Monoclinic Pb2HgTe2Cl2 from first principles

This crystal was built from Pb2HgS2I2 (C2/m; itself a constructed crystal) by replacing I by Cl, then replacing S by Te.

How was it computed?
The geometry is from r2SCAN (VASP, 520 eV cutoff) under symmetry constraints. Values from the hybrid HSE06 (VASP), PBEsol (VASP) and the machine-learned potential SevenNet-l3i5 follow a separate relaxation.

Computing times, on virtual CPUs of a shared Intel Xeon server
Method | k-points | One run
r2SCAN (VASP) | 7×7×7 | not given
r2SCAN (GPAW) | 7×7×7 | 31 min on 8 CPUs
PBEsol (VASP) | 7×7×7 | not given
GLLB-SC (GPAW) | 7×7×7 | 5.4 min on 4 CPUs
mBEEF (VASP) | 7×7×7 | not given
HSE06 (VASP) | 3×3×3 | not given
SevenNet-l3i5 | n/a | under 1 s on 1 CPU
One run is the wall time to compute the 7-atom cell from scratch, at fixed geometry with those k-points, plus any analysis of its bands, orbitals and charges, which differs between methods. Semilocal runs correct the energies, forces and stresses of HSE06 (VASP) for a coarse k-mesh, and a single run's time leaves them out.

An atom moved by 0.8 Å as the cell relaxed, so its bonds may not be those that it was built with. The cell's proportions changed by 26% as it relaxed. A machine-learned potential finds that this structure, once disturbed, distorts and gains at least 55 meV per atom. Spin-orbit coupling is left out of the properties listed below, though the crystal holds Hg, Pb and Te. The HSE06 k-mesh is coarse, which can put its gap about 0.1 eV off.

What does the calculation predict?
Property | Method and value
Band gap (eV) | r2SCAN gives 1.50, HSE06 gives 2.03, PBEsol gives 1.05
Formation energy (eV/atom) | r2SCAN gives −0.667, HSE06 gives −0.599, PBEsol gives −0.517, SevenNet-l3i5 gives −0.583
Volume per atom (Å³) | r2SCAN gives 32.85, HSE06 gives 37.07, PBEsol gives 30.38, SevenNet-l3i5 gives 37.74

In r2SCAN the gap is indirect; the valence edge is mainly Te p.

What is known of its stability?
At 0 K, SevenNet-l3i5 finds it unstable against strain.

Where are the atoms?
data_Pb2HgTe2Cl2
_symmetry_space_group_name_H-M 'C2/m'
_symmetry_Int_Tables_number 12
_cell_length_a 14.482
_cell_length_b 4.527
_cell_length_c 7.983
_cell_angle_alpha 90
_cell_angle_beta 118.49
_cell_angle_gamma 90
loop_
_atom_site_label
_atom_site_fract_x
_atom_site_fract_y
_atom_site_fract_z
Te1 0.2103 0 0.2196
Cl1 0.4936 0 0.2773
Hg1 0 0 0
Pb1 0.1348 0 0.5223

Hg has 4 Cl at 3.20 and 2 Te at 2.69 Å.